Relaxed structures: Fm-3m ThN(111) on C2/c Nb2O5(001)

8 cells of ThN(111) on 3 of Nb2O5(001), with [12-3] along [1-30]; the film is strained by +1.0% and +0.1% in the plane and −0.5% along its normal. The learned potential PET-MAD placed the film on the substrate, for up to three pairs of terminations. DFT then relaxed up to 6 Å on each side of the interface, with the rest of the substrate held and the rest of the film rigid, and the same atoms of each slab alone.

The interface (32 N, 42 Nb, 105 O and 32 Th atoms), relaxed in r2SCAN+rVV10:
211
Lattice="-7.3021 -6.385 0 7.3021 -6.385 0 0 0 43.2" pbc="T T F"
O -0.197 -12.45 6.561
O -2.631 -6.065 6.561
O 2.237 -6.065 6.561
O -5.023 -4.962 7.508
O -0.155 -4.962 7.508
O 4.713 -4.962 7.508
O -4.031 -8.228 7.715
O 0.837 -8.228 7.715
O -1.597 -1.843 7.715
Nb -3.565 -6.312 7.957
Nb 1.303 -6.312 7.957
Nb 6.171 -6.312 7.957
Nb 1.222 -10.023 8.305
Nb -1.212 -3.638 8.305
Nb 3.656 -3.638 8.305
O -0.355 -10.857 8.862
O -2.789 -4.472 8.862
O 2.079 -4.472 8.862
O -2.128 -6.971 9.266
O 2.74 -6.971 9.266
O 0.306 -0.587 9.266
O -2.739 -9.77 9.806
O 2.129 -9.77 9.806
O -0.305 -3.384 9.806
O -4.549 -5.982 10.215
O 0.319 -5.982 10.215
O 5.187 -5.982 10.215
O -0.501 -8.805 10.798
O 4.367 -8.805 10.798
Nb -6.053 -7.034 10.826
Nb -1.184 -7.034 10.826
Nb 3.684 -7.034 10.826
O 1.933 -2.42 10.798
Nb -1.184 -10.632 10.892
Nb -3.618 -4.247 10.892
Nb 1.25 -4.247 10.892
O 0.351 -11.604 11.522
O -2.083 -5.219 11.522
O 2.785 -5.219 11.522
O -2.715 -7.716 12.03
O 2.153 -7.716 12.03
O -0.281 -1.331 12.03
O -2.158 -10.604 12.39
O -4.592 -4.219 12.39
O 0.276 -4.219 12.39
O -5.22 -6.727 12.9
O -0.352 -6.727 12.9
O 4.516 -6.727 12.9
Nb -3.693 -7.746 13.549
Nb 1.175 -7.746 13.549
Nb -1.259 -1.361 13.549
Nb 1.175 -11.314 13.556
O 0.486 -9.53 13.553
Nb -1.259 -4.928 13.556
Nb 3.609 -4.928 13.556
O -1.948 -3.145 13.553
O 2.92 -3.145 13.553
O -0.352 -12.332 14.205
O -2.786 -5.947 14.205
O 2.082 -5.947 14.205
O -2.158 -8.455 14.715
O 2.71 -8.455 14.715
O 0.276 -2.07 14.715
O -5.144 -4.939 15.067
O -0.276 -4.939 15.067
O 4.592 -4.939 15.067
O -4.516 -7.447 15.577
O 0.352 -7.447 15.577
O 5.22 -7.447 15.577
O -0.486 -10.25 16.23
Nb -1.175 -8.466 16.226
Nb 3.693 -8.466 16.226
Nb -3.609 -5.649 16.234
Nb 1.259 -5.649 16.234
Nb 6.127 -5.649 16.234
O -2.92 -3.865 16.23
O 1.948 -3.865 16.23
Nb 1.259 -2.081 16.226
O -6.95 -6.667 16.882
O -2.082 -6.667 16.882
O 2.786 -6.667 16.882
O -2.71 -9.175 17.392
O 2.158 -9.175 17.392
O -0.276 -2.79 17.392
O -4.592 -5.659 17.745
O 0.276 -5.659 17.745
O 5.144 -5.659 17.745
O -5.22 -8.167 18.255
O -0.352 -8.167 18.255
O 4.516 -8.167 18.255
O 0.486 -10.97 18.907
Nb -3.693 -9.186 18.903
Nb 1.175 -9.186 18.903
Nb -6.127 -6.369 18.911
Nb -1.259 -6.369 18.911
Nb 3.609 -6.369 18.911
O -1.948 -4.585 18.907
O 2.92 -4.585 18.907
Nb -1.259 -2.801 18.903
O -2.786 -7.388 19.559
O 2.082 -7.387 19.559
O -0.352 -1.002 19.559
O -2.116 -9.949 19.993
O 2.732 -9.921 19.986
O 0.312 -3.555 20.037
O -0.252 -6.364 20.44
O 4.63 -6.396 20.423
O -5.139 -6.384 20.451
O -2.034 -2.522 20.946
O 0.391 -8.906 20.99
O 2.829 -2.535 20.978
Nb -1.173 -9.934 21.502
Nb 1.291 -7.016 21.527
Nb -3.601 -3.575 21.502
Nb 1.252 -3.515 21.54
O -0.384 -11.728 21.616
Nb -3.657 -7.062 21.575
Nb 6.165 -7.078 21.564
O -2.793 -5.327 21.61
O 2.095 -5.308 21.604
O -2.06 -8.131 22.146
O 2.822 -8.109 22.163
O 0.355 -1.8 22.274
O 2.322 -10.705 22.702
O -2.454 -10.583 22.817
O 0.095 -4.4 22.877
O -4.574 -7.221 23.147
O 0.251 -7.077 23.137
O 5.13 -6.962 23.124
O -2.831 -3.152 23.501
Nb 3.589 -7.757 24.03
Nb -1.324 -7.726 23.993
Nb -1.369 -4.218 23.966
Nb 1.172 -10.581 24.136
O -0.37 -9.508 24.118
O -2.185 -5.962 24.335
Nb 3.775 -4.23 24.331
Nb 1.209 -1.502 24.34
O 2.131 -3.278 24.522
O -6.77 -5.972 24.566
O -0.454 -2.6 24.729
O 2.14 -8.872 24.789
O 3.039 -5.998 24.855
O -2.666 -8.903 25.11
O 4.522 -8.118 25.776
O -0.671 -7.267 25.922
O -4.645 -7.131 25.871
Th -2.692 -6.06 26.744
Th -0.978 -9.373 26.873
Th 1.042 -6.068 26.858
Th -0.833 -2.844 26.939
Th 2.798 -9.346 26.971
Th -6.394 -6.052 26.974
Th 4.54 -6.126 27.015
Th 2.799 -2.785 26.994
N 0.861 -8.184 28.247
N -2.67 -8.135 28.31
N -0.8 -5.16 28.257
N -4.498 -5.115 28.305
N -0.965 -11.406 28.378
N 2.772 -5.047 28.352
N 0.979 -1.841 28.488
N 4.646 -8.276 28.583
Th -0.865 -7.171 29.843
Th 2.758 -7.19 29.84
Th -2.658 -4.026 29.841
Th 0.966 -4.008 29.847
Th -2.722 -10.354 29.869
Th 0.941 -10.359 29.863
Th -4.493 -7.135 29.892
Th -0.862 -0.765 29.873
N -0.872 -9.299 31.421
N 2.825 -9.281 31.404
N -6.343 -6.119 31.428
N -2.682 -6.121 31.428
N 0.972 -6.131 31.419
N 4.594 -6.137 31.42
N -0.867 -2.889 31.412
N 2.746 -2.895 31.446
Th -0.868 -11.427 32.847
Th -2.694 -8.234 32.847
Th 0.957 -8.234 32.847
Th 4.609 -8.234 32.847
Th -4.519 -5.042 32.847
Th -0.868 -5.042 32.847
Th 2.783 -5.042 32.847
Th 0.957 -1.849 32.847
N -2.692 -10.356 34.082
N 0.959 -10.356 34.082
N -4.517 -7.163 34.082
N -0.866 -7.163 34.082
N 2.785 -7.163 34.082
N -2.692 -3.971 34.082
N 0.959 -3.971 34.082
N -0.866 -0.778 34.082
Th -0.869 -9.312 35.949
Th 2.782 -9.312 35.949
Th -6.345 -6.119 35.949
Th -2.694 -6.119 35.949
Th 0.957 -6.119 35.949
Th 4.608 -6.119 35.949
Th -0.869 -2.927 35.949
Th 2.782 -2.927 35.949
N -0.872 -11.432 36.697
N -2.697 -8.239 36.697
N 0.954 -8.239 36.697
N 4.605 -8.239 36.697
N -4.523 -5.047 36.697
N -0.872 -5.047 36.697
N 2.779 -5.047 36.697
N 0.954 -1.854 36.697

The strained slab of Fm-3m ThN(111) alone (32 N and 32 Th atoms), relaxed in r2SCAN+rVV10:
64
Lattice="-7.3021 -6.385 0 7.3021 -6.385 0 0 0 23.04" pbc="T T F"
Th -0.805 -9.274 6.658
Th 2.847 -9.274 6.658
Th -6.281 -6.082 6.658
Th -2.63 -6.082 6.658
Th 1.021 -6.082 6.658
Th 4.672 -6.082 6.658
Th -0.805 -2.889 6.658
Th 2.847 -2.889 6.658
N -0.806 -11.409 8.019
N -2.631 -8.217 8.019
N 1.02 -8.217 8.019
N 4.671 -8.217 8.019
N -4.457 -5.024 8.019
N -0.806 -5.024 8.019
N 2.845 -5.024 8.019
N 1.02 -1.832 8.019
Th -2.631 -10.342 9.497
Th 1.02 -10.342 9.497
Th -4.456 -7.15 9.497
Th -0.805 -7.149 9.497
Th 2.846 -7.15 9.497
Th -2.631 -3.957 9.497
Th 1.02 -3.957 9.497
Th -0.805 -0.764 9.497
N -0.806 -9.277 11.049
N 2.845 -9.277 11.049
N -6.283 -6.085 11.049
N -2.632 -6.085 11.049
N 1.019 -6.085 11.049
N 4.67 -6.085 11.049
N -0.806 -2.892 11.049
N 2.845 -2.892 11.049
Th -0.807 -11.404 12.486
Th -2.632 -8.212 12.486
Th 1.019 -8.212 12.486
Th 4.67 -8.212 12.486
Th -4.458 -5.019 12.486
Th -0.807 -5.019 12.486
Th 2.844 -5.019 12.486
Th 1.019 -1.827 12.486
N -2.631 -10.333 13.722
N 1.021 -10.333 13.722
N -4.456 -7.141 13.722
N -0.805 -7.141 13.722
N 2.846 -7.141 13.722
N -2.631 -3.948 13.722
N 1.02 -3.948 13.722
N -0.805 -0.756 13.722
Th -0.807 -9.289 15.589
Th 2.844 -9.289 15.589
Th -6.284 -6.097 15.589
Th -2.633 -6.097 15.589
Th 1.018 -6.097 15.589
Th 4.669 -6.097 15.589
Th -0.807 -2.904 15.589
Th 2.844 -2.904 15.589
N -0.81 -11.409 16.336
N -2.636 -8.216 16.336
N 1.015 -8.216 16.336
N 4.666 -8.216 16.336
N -4.461 -5.024 16.336
N -0.81 -5.024 16.336
N 2.841 -5.024 16.336
N 1.015 -1.831 16.336
